Relaxed structures from a DFT study of these cases:
- methoxo(methyl)bis(methylcyclopentadienyl)hafnium adsorbed on a full inhibitor layer of butanethiol (bound by BuSH + OH* → C4H9S* + H2O; 3.3 per nm²) on amorphous HfO2 with 6.7 OH per nm²
- the reaction [C4H9S]* + Hf(MeCp)2Me(OMe) → Me* + [C4H9S]Hf(MeCp)2(OMe) (Hf(MeCp)2Me(OMe) = methoxo(methyl)bis(methylcyclopentadienyl)hafnium) at a full inhibitor layer of butanethiol (bound by BuSH + OH* → C4H9S* + H2O; 3.3 per nm²) on amorphous HfO2 with 6.7 OH per nm²
- the reaction O-H* + Hf(MeCp)2Me(OMe) → O-Hf(MeCp)2Me* + MeOH (Hf(MeCp)2Me(OMe) = methoxo(methyl)bis(methylcyclopentadienyl)hafnium) at a full inhibitor layer of butanethiol (bound by BuSH + OH* → C4H9S* + H2O; 3.3 per nm²) on amorphous HfO2 with 6.7 OH per nm²
- the reaction O-H* + Hf(MeCp)2Me(OMe) → O-Hf(MeCp)2(OMe)* + CH4 (Hf(MeCp)2Me(OMe) = methoxo(methyl)bis(methylcyclopentadienyl)hafnium) at a full inhibitor layer of butanethiol (bound by BuSH + OH* → C4H9S* + H2O; 3.3 per nm²) on amorphous HfO2 with 6.7 OH per nm²
- methoxo(methyl)bis(methylcyclopentadienyl)hafnium adsorbed on a full inhibitor layer of butanethiol (bound by BuSH + OH* → C4H9S* + H2O; 3.3 per nm²), less one molecule per cell, on amorphous HfO2 with 6.7 OH per nm²
- the reaction O-H* + Hf(MeCp)2Me(OMe) → O-Hf(MeCp)2Me* + MeOH (Hf(MeCp)2Me(OMe) = methoxo(methyl)bis(methylcyclopentadienyl)hafnium) at a full inhibitor layer of butanethiol (bound by BuSH + OH* → C4H9S* + H2O; 3.3 per nm²), less one molecule per cell, on amorphous HfO2 with 6.7 OH per nm²
- the reaction O-H* + Hf(MeCp)2Me(OMe) → O-Hf(MeCp)2(OMe)* + CH4 (Hf(MeCp)2Me(OMe) = methoxo(methyl)bis(methylcyclopentadienyl)hafnium) at a full inhibitor layer of butanethiol (bound by BuSH + OH* → C4H9S* + H2O; 3.3 per nm²), less one molecule per cell, on amorphous HfO2 with 6.7 OH per nm²
- the reaction [C4H9S]* + Hf(MeCp)2Me(OMe) → Me* + [C4H9S]Hf(MeCp)2(OMe) (Hf(MeCp)2Me(OMe) = methoxo(methyl)bis(methylcyclopentadienyl)hafnium) at a full inhibitor layer of butanethiol (bound by BuSH + OH* → C4H9S* + H2O; 3.3 per nm²), less one molecule per cell, on amorphous HfO2 with 6.7 OH per nm²

They can include metastable forms and reference structures, such as a clean host or a free molecule. Learned potentials proposed many of the starting structures, and made any amorphous part.

A slab (C26H58Hf29O61S3), relaxed in r2SCAN+rVV10 with the first 49 atoms held:
177
Lattice="11.0452 0 0 -0.3012 10.8186 0 0 0 32.5" pbc="T T F"
H 3.936 6.808 6
O 4.147 7.473 6.655
H 0.503 1.544 7.021
H 2.618 3.776 7.005
O 1.034 0.885 7.479
O 1.971 3.436 7.627
H 6.892 8.544 7.691
O 1.544 9.102 7.869
O 9.528 8.735 8.066
Hf 3.057 7.979 8.209
H 4.377 10.627 8.22
O 2.018 6.307 8.3
O 4.565 9.685 8.312
O 6.901 8.257 8.61
Hf -0.088 9.996 8.559
O 10.165 4.413 8.75
Hf 2.333 1.742 8.914
O 4.261 1.958 8.916
Hf 1.026 4.792 8.981
H 6.879 6.044 8.958
O 9.872 0.572 9.287
O 6.962 5.309 9.578
O 7.571 2.533 9.751
Hf 8.725 8.243 9.782
O 1.72 0.124 9.932
Hf 5.617 9.168 10.042
O 1.548 3.061 10.13
Hf 8.717 4.309 10.109
O 3.958 7.954 10.117
Hf 5.618 2.347 10.356
O 9.403 6.454 10.389
O 10.53 9.066 10.431
O 5.564 0.263 10.567
Hf 8.797 1.012 10.78
O 7.66 9.826 10.836
O 0.983 5.385 10.872
O 5.046 4.194 10.951
O 6.887 7.56 10.973
O 9.74 2.813 11.216
Hf 6.206 5.764 11.69
O 1.466 8.172 11.661
Hf 0.733 10.249 11.7
Hf -0.152 6.857 11.828
Hf 0.517 3.438 11.92
O 7.726 4.499 11.956
O 4.279 2.079 12.061
O 6.846 1.814 12.203
Hf 3.387 7.977 12.179
O 5.192 9.052 12.168
O 9.968 0.188 12.262
O 1.004 1.5 12.357
O 4.177 6.15 12.358
O 10.28 5.03 12.611
O 2.803 10.184 12.59
Hf 5.138 0.319 12.68
Hf 7.38 8.716 12.734
Hf 4.024 3.962 12.802
O 9.398 8.116 12.798
O 2.039 4.125 13.185
O 6.82 6.873 13.392
O 6.665 10.449 13.537
Hf 7.382 3.185 13.598
O 5.776 4.391 13.613
O 0.428 9.896 13.713
O 0.398 6.842 13.909
Hf 10.78 1.072 13.994
O 8.841 1.796 14.284
O -0.027 3.142 14.267
O 3.034 8.063 14.266
O 3.795 2.77 14.534
O 4.425 0.154 14.639
Hf 10.276 5.125 14.595
Hf 10.133 8.609 14.744
Hf 2.235 10.082 14.735
O 8.274 4.739 14.829
O 7.894 8.707 14.914
O 1.584 1.169 15.049
O 6.459 1.919 15.031
Hf 1.934 3.318 15.145
H 4.859 7.462 15.125
Hf 7.88 0.256 15.153
Hf 7.492 6.665 15.266
O 3.286 5.2 15.407
Hf 1.883 6.825 15.422
O 9.578 10.535 15.352
O 9.513 6.831 15.601
O 5.447 7.044 15.78
O 0.906 8.588 15.832
O 0.813 5.027 15.865
Hf 4.627 1.705 15.992
H 6.359 3.572 16.723
O 5.402 3.572 16.837
Hf 4.513 5.49 16.907
O 2.886 2.701 16.95
H 0.997 0.037 17.209
O 3.038 7.098 17.168
S 3.058 10.414 17.222
S 6.742 0.497 17.414
H 8.554 4.268 17.448
H 3.179 8.028 17.429
H 3.044 3.314 17.698
S 7.009 6.105 17.748
H 5.682 9.047 17.697
C 1.431 10.749 18.009
H 9.834 6.354 18.072
C 8.275 4.896 18.3
H 7.342 9.275 18.257
H 10.015 9.526 18.337
C 6.338 9.701 18.275
H 1.821 0.891 18.511
H -0.031 4.198 18.495
H 1.246 8.672 18.506
O 3.641 4.81 18.565
C 9.468 5.666 18.842
C 1.019 9.638 18.962
H 7.824 4.266 19.068
H 2.982 5.293 19.072
H 1.103 6.315 19.138
H 10.567 1.021 19.282
C 10.617 4.793 19.327
C 10.568 9.682 19.273
H 5.691 3.214 19.546
H 4.038 1.428 19.636
H 4.786 10.206 19.646
H 9.124 6.285 19.677
C 5.822 9.863 19.695
C 10.408 0.158 19.933
H 1.92 3.03 19.937
C 0.668 5.674 19.913
H 5.474 7.752 19.903
H 10.322 8.834 19.921
H 1.602 9.712 19.888
H 7.993 8.191 19.993
H 10.256 4.086 20.083
H 9.342 0.123 20.171
H 6.403 10.644 20.197
H 1.46 5.096 20.393
C 3.439 1.52 20.53
C 5.916 8.564 20.493
C 5.94 3.456 20.569
C 2.314 2.362 20.69
H 5.5 5.632 20.655
H 0.255 6.337 20.679
H 10.962 0.337 20.858
C 7.349 8.212 20.873
C 5.853 4.742 21.155
H 7.413 7.231 21.345
H 6.59 1.509 21.44
H 5.305 8.654 21.398
H 3.61 6.774 21.539
C 6.415 2.566 21.565
H 7.758 8.951 21.567
C 3.63 0.82 21.743
H 4.417 0.111 21.956
C 1.796 2.189 21.998
H 10.723 2.471 22.172
Hf 4.105 3.267 22.208
O 3.062 4.909 22.232
H 2.022 6.675 22.319
H 0.63 3.948 22.369
C 3.049 6.296 22.354
C 6.248 4.656 22.509
C 2.623 1.239 22.644
C 0.607 2.878 22.582
C 6.585 3.299 22.759
H 5.856 6.677 23.109
H 3.492 6.616 23.304
C 6.345 5.78 23.487
H 2.506 0.903 23.663
H 0.577 2.751 23.665
H 6.912 2.901 23.708
H 7.392 6.032 23.681
C 4.135 3.015 24.448
H 5.892 5.525 24.447
H 4.578 2.075 24.795
H 3.108 3.044 24.83
H 4.681 3.826 24.941

A slab (C26H58Hf29O61S3), relaxed in r2SCAN+rVV10 with the first 49 atoms held:
177
Lattice="11.0452 0 0 -0.3012 10.8186 0 0 0 32.5" pbc="T T F"
H 3.936 6.808 6
O 4.147 7.473 6.655
H 0.503 1.544 7.021
H 2.618 3.776 7.005
O 1.034 0.885 7.479
O 1.971 3.436 7.627
H 6.892 8.544 7.691
O 1.544 9.102 7.869
O 9.528 8.735 8.066
Hf 3.057 7.979 8.209
H 4.377 10.627 8.22
O 2.018 6.307 8.3
O 4.565 9.685 8.312
O 6.901 8.257 8.61
Hf -0.088 9.996 8.559
O 10.165 4.413 8.75
Hf 2.333 1.742 8.914
O 4.261 1.958 8.916
Hf 1.026 4.792 8.981
H 6.879 6.044 8.958
O 9.872 0.572 9.287
O 6.962 5.309 9.578
O 7.571 2.533 9.751
Hf 8.725 8.243 9.782
O 1.72 0.124 9.932
Hf 5.617 9.168 10.042
O 1.548 3.061 10.13
Hf 8.717 4.309 10.109
O 3.958 7.954 10.117
Hf 5.618 2.347 10.356
O 9.403 6.454 10.389
O 10.53 9.066 10.431
O 5.564 0.263 10.567
Hf 8.797 1.012 10.78
O 7.66 9.826 10.836
O 0.983 5.385 10.872
O 5.046 4.194 10.951
O 6.887 7.56 10.973
O 9.74 2.813 11.216
Hf 6.206 5.764 11.69
O 1.466 8.172 11.661
Hf 0.733 10.249 11.7
Hf -0.152 6.857 11.828
Hf 0.517 3.438 11.92
O 7.726 4.499 11.956
O 4.279 2.079 12.061
O 6.846 1.814 12.203
Hf 3.387 7.977 12.179
O 5.192 9.052 12.168
O 9.965 0.19 12.263
O 1.003 1.5 12.36
O 4.176 6.149 12.355
O 10.283 5.031 12.609
O 2.8 10.186 12.587
Hf 5.133 0.315 12.679
Hf 7.378 8.717 12.735
Hf 4.023 3.962 12.805
O 9.397 8.115 12.799
O 2.038 4.126 13.185
O 6.816 6.872 13.395
O 6.662 10.449 13.54
Hf 7.382 3.182 13.596
O 5.774 4.387 13.622
O 0.425 9.896 13.71
O 0.402 6.845 13.907
Hf 10.778 1.073 13.996
O 8.839 1.797 14.288
O -0.027 3.142 14.27
O 3.039 8.071 14.265
O 3.788 2.76 14.534
O 4.424 0.144 14.639
Hf 10.286 5.128 14.592
Hf 10.136 8.61 14.744
Hf 2.226 10.082 14.739
O 8.283 4.747 14.796
O 7.898 8.706 14.914
O 6.462 1.919 15.048
O 1.576 1.163 15.062
Hf 1.931 3.317 15.147
Hf 7.881 0.254 15.158
H 4.898 7.562 15.213
Hf 7.502 6.661 15.262
O 3.302 5.21 15.391
Hf 1.895 6.824 15.413
O 9.578 10.535 15.352
O 9.519 6.831 15.601
O 5.484 7.097 15.838
O 0.915 8.597 15.827
O 0.826 5.028 15.86
Hf 4.621 1.697 15.99
H 6.313 3.537 16.704
O 5.357 3.556 16.831
O 2.871 2.696 16.947
Hf 4.536 5.501 16.893
H 8.194 3.898 17.008
O 3.035 7.099 17.16
S 3.097 10.42 17.221
S 6.782 0.459 17.433
H 3.16 8.026 17.435
H 1.126 0.343 17.461
H 10.352 2.955 17.717
H 3.008 3.275 17.72
S 7.069 5.907 17.711
H 7.114 8.977 17.761
C 8.036 4.375 17.982
H 9.929 5.396 18.067
H 5.404 9.264 18.105
C 1.889 0.018 18.172
C 6.413 9.645 18.267
H 0.837 8.835 18.36
H 7.432 3.718 18.604
C 9.376 4.641 18.638
O 3.691 4.882 18.587
C 10.199 3.36 18.728
H 2.153 0.867 18.802
H 1.069 4.342 18.824
H 3.032 5.439 19.009
C 1.099 9.673 19.014
H 10.153 10.466 19.205
H 9.634 2.599 19.278
H 4.529 2.2 19.449
C 0.497 3.603 19.393
H 4.92 7.575 19.446
H 1.095 2.694 19.457
H 9.212 5.049 19.642
H 1.906 9.329 19.674
C 6.753 9.744 19.745
H 7.765 10.151 19.845
C -0.106 10.07 19.861
H 7.15 2.035 20.017
H 7.37 7.693 19.989
H 10.047 8.098 20.018
H 6.082 10.462 20.229
H 5.749 4.329 20.284
C 3.978 1.997 20.356
H 0.366 3.985 20.41
H 0.483 0.074 20.528
C 5.276 7.778 20.459
C 6.671 8.392 20.457
H 3.908 10.615 20.606
C 10.399 8.9 20.673
C 7.094 2.651 20.906
H 4.547 8.442 20.935
C 3.815 0.733 20.972
C 6.371 3.871 21.041
H 3.27 4.013 20.961
H 5.266 6.827 20.996
C 3.315 2.953 21.158
H 0.131 8.482 21.318
H 9.564 9.198 21.312
H 7.01 8.524 21.489
H 8.367 0.344 21.916
H 9.711 1.483 22.014
C 3.039 0.896 22.146
C 7.779 2.397 22.123
C 2.741 2.275 22.258
C 8.708 1.262 22.396
C 6.547 4.325 22.36
Hf 5.259 2.135 22.499
H 6.097 5.201 22.802
H 2.848 9.709 22.893
C 7.411 3.412 23.026
H 5.224 9.297 23.038
H 1.236 10.419 22.955
H 2.174 2.73 23.056
C 2.302 10.633 23.079
O 5.858 0.493 23.303
H 8.791 1.072 23.467
C 5.708 10 23.727
H 6.769 9.73 23.794
H 2.76 0.093 24.124
H 7.726 3.477 24.058
H 4.091 4.083 24.272
C 4.571 3.109 24.413
H 5.262 9.864 24.719
H 3.846 2.469 24.929
H 5.413 3.259 25.095

A slab (C12H38Hf28O60S3), relaxed in r2SCAN+rVV10 with the first 49 atoms held:
141
Lattice="11.0452 0 0 -0.3012 10.8186 0 0 0 30" pbc="T T F"
H 3.936 6.808 6
O 4.147 7.473 6.655
H 0.503 1.544 7.021
H 2.618 3.776 7.005
O 1.034 0.885 7.479
O 1.971 3.436 7.627
H 6.892 8.544 7.691
O 1.544 9.102 7.87
O 9.528 8.735 8.066
Hf 3.057 7.979 8.209
H 4.377 10.627 8.22
O 2.018 6.307 8.3
O 4.565 9.685 8.312
O 6.901 8.257 8.61
Hf -0.088 9.996 8.559
O 10.165 4.413 8.75
Hf 2.333 1.742 8.914
O 4.261 1.958 8.916
Hf 1.026 4.792 8.981
H 6.879 6.044 8.958
O 9.872 0.572 9.287
O 6.962 5.309 9.578
O 7.571 2.533 9.751
Hf 8.725 8.243 9.782
O 1.72 0.124 9.932
Hf 5.617 9.168 10.042
O 1.548 3.061 10.13
Hf 8.717 4.309 10.109
O 3.958 7.954 10.117
Hf 5.618 2.347 10.356
O 9.403 6.454 10.389
O 10.53 9.066 10.431
O 5.564 0.263 10.567
Hf 8.797 1.012 10.78
O 7.66 9.826 10.836
O 0.983 5.385 10.872
O 5.046 4.194 10.951
O 6.887 7.56 10.973
O 9.74 2.813 11.216
Hf 6.206 5.764 11.69
O 1.466 8.172 11.661
Hf 0.733 10.249 11.7
Hf -0.152 6.857 11.828
Hf 0.517 3.438 11.92
O 7.726 4.499 11.956
O 4.279 2.079 12.061
O 6.846 1.814 12.203
Hf 3.387 7.977 12.179
O 5.192 9.052 12.168
O 9.966 0.19 12.263
O 1.004 1.5 12.362
O 4.178 6.15 12.357
O 10.281 5.032 12.612
O 2.798 10.186 12.587
Hf 5.137 0.319 12.68
Hf 7.379 8.714 12.735
Hf 4.021 3.964 12.804
O 9.396 8.116 12.799
O 2.035 4.127 13.184
O 6.819 6.87 13.4
O 6.665 10.447 13.537
Hf 7.38 3.182 13.599
O 5.775 4.389 13.615
O 0.423 9.893 13.71
O 0.399 6.85 13.909
Hf 10.777 1.071 13.996
O 8.838 1.79 14.287
O -0.03 3.141 14.272
O 3.036 8.071 14.263
O 3.783 2.765 14.527
O 4.42 0.149 14.635
Hf 10.283 5.126 14.593
Hf 10.136 8.608 14.745
Hf 2.224 10.086 14.734
O 8.281 4.739 14.819
O 7.896 8.705 14.919
O 6.455 1.914 15.028
O 1.573 1.159 15.065
Hf 1.93 3.313 15.147
Hf 7.883 0.246 15.156
H 4.902 7.552 15.213
Hf 7.499 6.658 15.269
O 3.303 5.212 15.392
Hf 1.893 6.829 15.414
O 9.578 10.532 15.354
O 9.516 6.831 15.603
O 5.483 7.091 15.844
O 0.912 8.598 15.837
O 0.829 5.035 15.852
Hf 4.621 1.703 15.989
H 6.309 3.55 16.733
O 5.349 3.577 16.806
O 2.864 2.676 16.947
Hf 4.515 5.502 16.905
H 8.066 3.819 17.177
O 3.041 7.108 17.162
S 3.155 10.389 17.19
S 6.754 0.573 17.405
H 10.361 3.099 17.405
H 3.213 8.041 17.391
H 1.137 0.025 17.655
H 3.026 3.299 17.686
S 7.055 5.938 17.742
H 9.882 5.513 17.773
H 5.842 9.15 18.049
C 8.049 4.435 18.084
H 8.264 9.004 18.084
C 1.716 10.685 18.282
C 10.381 3.517 18.422
O 3.582 4.82 18.533
C 9.489 4.76 18.462
C 6.397 9.955 18.534
H 0.373 3.825 18.594
H 1.313 8.611 18.631
H 2.216 0.792 18.826
H 7.532 3.878 18.865
C 7.793 9.505 18.937
H 2.915 5.357 18.968
H 8.997 2.024 19.188
C 1.529 9.507 19.224
H 8.406 10.385 19.16
H 10.695 1.605 19.393
C 9.984 2.434 19.415
H 5.817 10.284 19.397
H 9.511 5.208 19.462
H 10.511 9.864 19.713
H 2.471 9.317 19.753
H 6.999 7.822 20.025
H 8.722 8.031 20.194
C 7.777 8.58 20.155
C 0.413 9.713 20.241
H 9.961 2.828 20.435
H 0.101 7.606 20.637
H 0.599 10.63 20.812
C 0.295 8.528 21.191
C 7.571 9.331 21.465
H 6.624 9.875 21.478
H 8.37 10.061 21.623
H 1.221 8.386 21.752
H 10.53 8.662 21.91
H 7.567 8.65 22.317

A slab (C26H58Hf29O61S3), relaxed in r2SCAN+rVV10 with the first 49 atoms held:
177
Lattice="11.0452 0 0 -0.3012 10.8186 0 0 0 32.5" pbc="T T F"
H 3.936 6.808 6
O 4.147 7.473 6.655
H 0.503 1.544 7.021
H 2.618 3.776 7.005
O 1.034 0.885 7.479
O 1.971 3.436 7.627
H 6.892 8.544 7.691
O 1.544 9.102 7.869
O 9.528 8.735 8.066
Hf 3.057 7.979 8.209
H 4.377 10.627 8.22
O 2.018 6.307 8.3
O 4.565 9.685 8.312
O 6.901 8.257 8.61
Hf -0.088 9.996 8.559
O 10.165 4.413 8.75
Hf 2.333 1.742 8.914
O 4.261 1.958 8.916
Hf 1.026 4.792 8.981
H 6.879 6.044 8.958
O 9.872 0.572 9.287
O 6.962 5.309 9.578
O 7.571 2.533 9.751
Hf 8.725 8.243 9.782
O 1.72 0.124 9.932
Hf 5.617 9.168 10.042
O 1.548 3.061 10.13
Hf 8.717 4.309 10.109
O 3.958 7.954 10.117
Hf 5.618 2.347 10.356
O 9.403 6.454 10.389
O 10.53 9.066 10.431
O 5.564 0.263 10.567
Hf 8.797 1.012 10.78
O 7.66 9.826 10.836
O 0.983 5.385 10.872
O 5.046 4.194 10.951
O 6.887 7.56 10.973
O 9.74 2.813 11.216
Hf 6.206 5.764 11.69
O 1.466 8.172 11.661
Hf 0.733 10.249 11.7
Hf -0.152 6.857 11.828
Hf 0.517 3.438 11.92
O 7.726 4.499 11.956
O 4.279 2.079 12.061
O 6.846 1.814 12.203
Hf 3.387 7.977 12.179
O 5.192 9.052 12.168
O 9.966 0.183 12.262
O 1.003 1.498 12.355
O 4.18 6.147 12.363
O 10.287 5.033 12.607
O 2.805 10.184 12.585
Hf 5.128 0.314 12.689
Hf 7.38 8.716 12.732
Hf 4.024 3.961 12.808
O 9.4 8.112 12.796
O 2.043 4.12 13.175
O 6.825 6.867 13.389
O 6.661 10.448 13.532
Hf 7.385 3.181 13.6
O 5.776 4.385 13.633
O 0.435 9.891 13.707
O 0.408 6.85 13.908
Hf 10.781 1.068 13.989
O 8.841 1.788 14.277
O -0.031 3.141 14.262
O 3.049 8.068 14.267
O 4.419 0.186 14.638
O 3.799 2.799 14.586
Hf 10.292 5.132 14.588
Hf 10.148 8.606 14.74
Hf 2.247 10.112 14.731
O 8.297 4.746 14.778
O 7.901 8.703 14.909
O 1.577 1.155 15.042
Hf 7.903 0.232 15.14
O 6.469 1.934 15.071
Hf 1.908 3.312 15.15
Hf 7.514 6.634 15.247
H 4.903 7.445 15.169
O 9.59 10.529 15.35
O 3.281 5.205 15.418
Hf 1.901 6.836 15.414
O 9.525 6.832 15.6
O 5.491 7.002 15.807
O 0.917 8.603 15.839
O 0.824 5.038 15.862
Hf 4.684 1.79 16.033
Hf 4.572 5.407 16.889
O 2.588 2.646 17.004
H 7.642 3.558 17.011
O 5.071 3.507 17.112
O 3.024 7.114 17.183
S 3.17 10.392 17.206
H 9.829 4.797 17.337
S 6.844 0.455 17.4
H 9.653 2.231 17.414
H 3.222 8.055 17.36
H 0.808 10.348 17.635
H 2.866 3.267 17.685
S 7.082 5.782 17.677
H 8.472 8.877 17.776
C 7.861 4.146 17.902
H 6.063 8.977 17.991
C 9.353 4.236 18.147
H 0.013 2.919 18.2
C 1.676 10.646 18.229
C 9.969 2.844 18.269
H 1.904 0.901 18.407
C 6.644 9.779 18.453
H 4.902 3.371 18.746
H 7.343 3.671 18.736
H 3.15 6.055 18.715
C 8.1 9.376 18.678
O 3.717 5.267 18.79
H 8.699 10.284 18.796
H 5.05 1.301 19.016
H 1.202 4.866 18.955
H 9.553 4.813 19.059
H 1.717 8.778 19.278
H 6.153 10.045 19.392
C 1.743 9.849 19.521
H 8.504 1.944 19.601
C 9.577 2.152 19.568
H 10.095 1.201 19.68
O 4.766 3.213 19.734
H 5.624 6.877 19.662
H 7.73 7.561 19.78
H 1.741 2.406 19.854
H 9.366 8.147 19.884
C 8.319 8.473 19.891
C 4.876 1.802 19.966
C 1.334 4.587 19.991
H 2.705 10.034 20.017
H 10.695 9.984 19.982
H 3.951 1.428 20.404
H 9.836 2.777 20.428
C 1.637 3.291 20.466
H 3.272 7.832 20.534
C 0.605 10.189 20.474
H 5.709 1.598 20.64
C 5.212 6.746 20.649
H 0.919 0.447 20.671
H 7.308 4.778 20.728
Hf 3.668 4.754 20.991
C 1.275 5.453 21.094
H 1.073 6.511 21.057
C 3.957 7.221 21.098
C 8.004 9.151 21.22
H 6.937 9.354 21.33
H 8.536 10.103 21.311
C 7.169 5.363 21.639
H 0.527 8.363 21.643
C 5.824 6.013 21.683
H 7.962 6.116 21.659
C 0.676 9.435 21.794
C 1.691 3.33 21.881
H 8.297 8.524 22.065
C 1.514 4.68 22.264
H 1.65 9.569 22.274
H 2.278 1.321 22.379
H 4.246 2.226 22.374
C 3.805 6.81 22.446
C 4.535 3.267 22.512
H 5.629 3.292 22.494
H 7.317 4.704 22.494
H -0.093 9.772 22.491
C 1.721 2.158 22.798
C 4.941 6.059 22.797
H 0.697 1.812 22.972
H 2.967 7.035 23.086
H 1.496 5.039 23.282
H 4.232 3.532 23.53
H 2.159 2.408 23.763
H 5.124 5.594 23.752

A slab (C25H54Hf29O60S3), relaxed in r2SCAN+rVV10 with the first 49 atoms held:
171
Lattice="11.0452 0 0 -0.3012 10.8186 0 0 0 32.5" pbc="T T F"
H 3.936 6.808 6
O 4.147 7.473 6.655
H 0.503 1.544 7.021
H 2.618 3.776 7.005
O 1.034 0.885 7.479
O 1.971 3.436 7.627
H 6.892 8.544 7.691
O 1.544 9.102 7.869
O 9.528 8.735 8.066
Hf 3.057 7.979 8.209
H 4.377 10.627 8.22
O 2.018 6.307 8.3
O 4.565 9.685 8.312
O 6.901 8.257 8.61
Hf -0.088 9.996 8.559
O 10.165 4.413 8.75
Hf 2.333 1.742 8.914
O 4.261 1.958 8.916
Hf 1.026 4.792 8.981
H 6.879 6.044 8.958
O 9.872 0.572 9.287
O 6.962 5.309 9.578
O 7.571 2.533 9.751
Hf 8.725 8.243 9.782
O 1.72 0.124 9.932
Hf 5.617 9.168 10.042
O 1.548 3.061 10.13
Hf 8.717 4.309 10.109
O 3.958 7.954 10.117
Hf 5.618 2.347 10.356
O 9.403 6.454 10.389
O 10.53 9.066 10.431
O 5.564 0.263 10.567
Hf 8.797 1.012 10.78
O 7.66 9.826 10.836
O 0.983 5.385 10.872
O 5.046 4.194 10.951
O 6.887 7.56 10.973
O 9.74 2.813 11.216
Hf 6.206 5.764 11.69
O 1.466 8.172 11.661
Hf 0.733 10.249 11.7
Hf -0.152 6.857 11.828
Hf 0.517 3.438 11.92
O 7.726 4.499 11.956
O 4.279 2.079 12.061
O 6.846 1.814 12.203
Hf 3.387 7.977 12.179
O 5.192 9.052 12.168
O 9.964 0.184 12.262
O 1.002 1.498 12.359
O 4.182 6.151 12.365
O 10.285 5.033 12.607
O 2.802 10.184 12.587
Hf 5.129 0.318 12.696
Hf 7.383 8.717 12.73
Hf 4.022 3.959 12.81
O 9.404 8.115 12.798
O 2.038 4.124 13.177
O 6.839 6.866 13.385
O 6.664 10.445 13.536
Hf 7.382 3.18 13.6
O 5.775 4.388 13.63
O 0.431 9.895 13.709
O 0.412 6.845 13.907
Hf 10.775 1.067 13.991
O 8.839 1.787 14.282
O -0.031 3.14 14.259
O 3.047 8.069 14.271
O 4.413 0.183 14.642
O 3.783 2.785 14.563
Hf 10.294 5.126 14.589
Hf 10.146 8.614 14.741
Hf 2.245 10.115 14.736
O 8.299 4.745 14.784
O 7.903 8.701 14.912
O 6.464 1.912 15.036
O 1.567 1.157 15.057
Hf 1.914 3.303 15.142
H 4.906 7.429 15.106
Hf 7.888 0.239 15.151
Hf 7.524 6.64 15.244
O 3.28 5.23 15.396
Hf 1.891 6.836 15.406
O 9.581 10.532 15.355
O 9.534 6.832 15.598
O 5.491 7.012 15.764
O 0.913 8.608 15.836
O 0.826 5.029 15.867
Hf 4.688 1.797 16.042
Hf 4.615 5.408 16.831
O 5.142 3.571 16.912
O 2.65 2.638 16.999
H 7.597 3.611 17.004
H 9.597 2.282 17.246
O 2.964 7.107 17.224
S 3.192 10.369 17.207
H 9.807 4.846 17.343
S 6.81 0.539 17.418
H 3.162 8.054 17.381
H 2.973 3.248 17.669
S 7.093 5.839 17.703
H 8.221 8.797 17.791
H 0.922 9.98 17.819
C 7.844 4.18 17.899
H -0.008 2.901 18.022
C 9.95 2.831 18.129
C 9.341 4.234 18.121
H 5.864 9.163 18.189
H 1.763 0.776 18.302
C 1.734 10.537 18.293
H 3.138 6.111 18.529
C 6.56 9.923 18.551
H 7.325 3.697 18.729
C 7.975 9.369 18.693
H 8.685 10.199 18.734
H 1.056 4.73 18.836
O 3.726 5.341 18.769
H 9.565 4.744 19.067
H 10.144 1.098 19.418
H 8.537 1.812 19.427
H 3.905 2.041 19.408
C 9.603 2.045 19.386
H 6.179 10.298 19.504
H 2.346 8.948 19.599
H 5.496 2.716 19.733
C 2.014 9.992 19.687
H 1.6 2.291 19.792
H 9.134 7.984 19.841
C 1.244 4.481 19.871
H 7.423 7.682 19.918
C 8.163 8.485 19.925
H -0.048 9.55 20.107
H 2.85 10.54 20.14
C 4.497 2.572 20.161
H 9.871 2.614 20.283
H 6.721 5.253 20.309
C 1.541 3.2 20.373
H 5.072 7.344 20.477
C 0.794 10.049 20.601
H 0.787 0.273 20.739
Hf 3.62 4.567 20.667
C 1.299 5.395 20.948
H 1.119 6.459 20.886
H 4.608 1.889 21.011
C 5.979 5.404 21.08
C 5.113 6.517 21.172
C 8.098 9.251 21.242
H 8.825 10.069 21.258
H 7.111 9.688 21.411
H 6.892 2.812 21.628
C 1.756 3.297 21.775
H 1.299 8.351 21.85
C 1.045 9.409 21.959
C 1.593 4.658 22.124
H 8.309 8.594 22.089
H 2.606 1.379 22.205
C 5.704 4.522 22.154
C 4.268 6.32 22.284
C 6.487 3.305 22.512
H 1.881 9.888 22.475
H 3.492 6.991 22.619
H 0.167 9.472 22.606
C 2.034 2.161 22.703
C 4.628 5.082 22.885
H 1.1 1.709 23.052
H 5.882 2.581 23.06
H 1.687 5.065 23.119
H 7.331 3.582 23.15
H 2.59 2.486 23.584
H 4.185 4.654 23.774
